Relaxed structures: Pd8In2Bi

One point defect at a time was put into Pd8In2Bi: In vacancy; Bi interstitial. The perfect cell has 33 atoms. Its lattice was held, and the atoms relaxed.

A neutral In vacancy in Pd8In2Bi (P4/mmm), 33-atom cell, relaxed in r2SCAN:
{"group": "Cmm2", "cell": {"a": 5.698, "b": 17.093, "c": 11.659}, "sites": [["Bi", "2b", 0, 0.5, 0.9963], ["Bi", "4e", 0, 0.1644, 0.9985], ["In", "2a", 0, 0, 0.3341], ["In", "4e", 0, 0.334, 0.3333], ["In", "4e", 0, 0.3345, 0.6697], ["Pd", "2b", 0, 0.5, 0.3321], ["Pd", "2b", 0, 0.5, 0.6691], ["Pd", "4c", 0.25, 0.25, 0.1611], ["Pd", "4c", 0.25, 0.25, 0.5008], ["Pd", "4c", 0.25, 0.25, 0.8388], ["Pd", "4e", 0, 0.1662, 0.3307], ["Pd", "4e", 0, 0.1676, 0.6699], ["Pd", "8f", 0.2452, 0.0816, 0.8335], ["Pd", "8f", 0.2478, 0.0828, 0.503], ["Pd", "8f", 0.2492, 0.4171, 0.162]]}

A neutral In vacancy in Pd8In2Bi (P4/mmm), 33-atom cell, relaxed in PBEsol:
{"group": "Cmm2", "cell": {"a": 5.646, "b": 16.937, "c": 11.612}, "sites": [["Bi", "2b", 0, 0.5, 0.9963], ["Bi", "4e", 0, 0.1642, 0.9986], ["In", "2a", 0, 0, 0.334], ["In", "4e", 0, 0.334, 0.3335], ["In", "4e", 0, 0.3342, 0.6694], ["Pd", "2b", 0, 0.5, 0.3328], ["Pd", "2b", 0, 0.5, 0.6685], ["Pd", "4c", 0.25, 0.25, 0.1614], ["Pd", "4c", 0.25, 0.25, 0.501], ["Pd", "4c", 0.25, 0.25, 0.8384], ["Pd", "4e", 0, 0.1661, 0.3314], ["Pd", "4e", 0, 0.1671, 0.6695], ["Pd", "8f", 0.2447, 0.0813, 0.8323], ["Pd", "8f", 0.2472, 0.0825, 0.5037], ["Pd", "8f", 0.2491, 0.4171, 0.1624]]}

A neutral Bi interstitial in Pd8In2Bi (P4/mmm), 33-atom cell, relaxed in r2SCAN:
34
Lattice="4.0289 -4.0289 0 -8.0578 -4.0289 0 0 0 -11.6586" pbc="T T T"
Bi -3.957 -3.693 -11.577
Bi -0.024 -0.288 -11.57
Pd -3.902 -6.03 -9.84
Pd -5.982 -4.017 -9.761
Pd -1.957 -3.99 -9.768
Pd 0.026 -5.951 -9.653
Pd 2.053 -4.071 -9.708
Pd 0.067 -2.105 -9.661
Pd -3.965 -4.045 -7.852
In -5.932 -6.043 -7.848
In -1.989 -6.038 -7.826
Pd -7.99 -4.016 -7.845
Pd 0.052 -4.022 -7.759
In -1.952 -2.02 -7.816
Pd -3.969 -6.048 -5.898
Pd -5.978 -4.043 -5.934
Pd -1.961 -4.029 -5.908
Pd 2.079 -4.018 -5.906
Pd -3.921 -2.037 -5.939
Pd 0.028 -1.985 -5.925
In -1.808 -6.067 -4.114
In 1.945 -2.007 -4.068
Pd -3.978 -8.001 -3.962
Pd -3.944 -4.085 -3.967
Pd 0.04 -4.025 -3.966
In -1.955 -2.007 -3.97
Bi -3.903 -6.028 -1.958
Pd 0.012 -6.03 -2.044
Pd 2.042 -4.091 -2.004
Pd -5.99 -4.012 -1.983
Pd -1.971 -3.972 -1.96
Pd 0.06 -2.026 -2.029
Bi 0.013 -4.079 -0.052
Pd -5.92 -6.091 -0.006

A neutral Bi interstitial in Pd8In2Bi (P4/mmm), 33-atom cell, relaxed in PBEsol:
34
Lattice="3.9922 -3.9922 0 -7.9844 -3.9922 0 0 0 -11.6125" pbc="T T T"
Bi -3.916 -3.652 -11.537
Bi -0.039 -0.291 -11.529
Pd -3.866 -5.975 -9.818
Pd -5.929 -3.984 -9.734
Pd -1.941 -3.953 -9.726
Pd 2.032 -4.032 -9.669
Pd 0.025 -5.897 -9.613
Pd 0.065 -2.087 -9.623
In -5.878 -5.986 -7.818
In -1.972 -5.985 -7.797
Pd -7.915 -3.977 -7.818
Pd -3.933 -4.01 -7.824
In -1.934 -2 -7.78
Pd 0.052 -3.984 -7.726
Pd -3.933 -5.993 -5.875
Pd -5.924 -4.006 -5.909
Pd -1.945 -3.991 -5.884
Pd 2.063 -3.981 -5.882
Pd -3.892 -2.018 -5.914
Pd 0.035 -1.966 -5.899
In -1.802 -6.01 -4.091
Pd -3.91 -4.049 -3.951
Pd 0.042 -3.987 -3.954
In -1.936 -1.985 -3.958
In 1.942 -1.99 -4.043
Pd -3.936 -7.928 -3.944
Pd 0.005 -5.974 -2.042
Pd 2.023 -4.052 -1.995
Pd -5.928 -3.988 -1.966
Pd -1.951 -3.926 -1.96
Pd 0.068 -2.007 -2.022
Bi -3.855 -5.976 -1.933
Bi 0.005 -4.048 -0.053
Pd -5.876 -6.041 -0.001
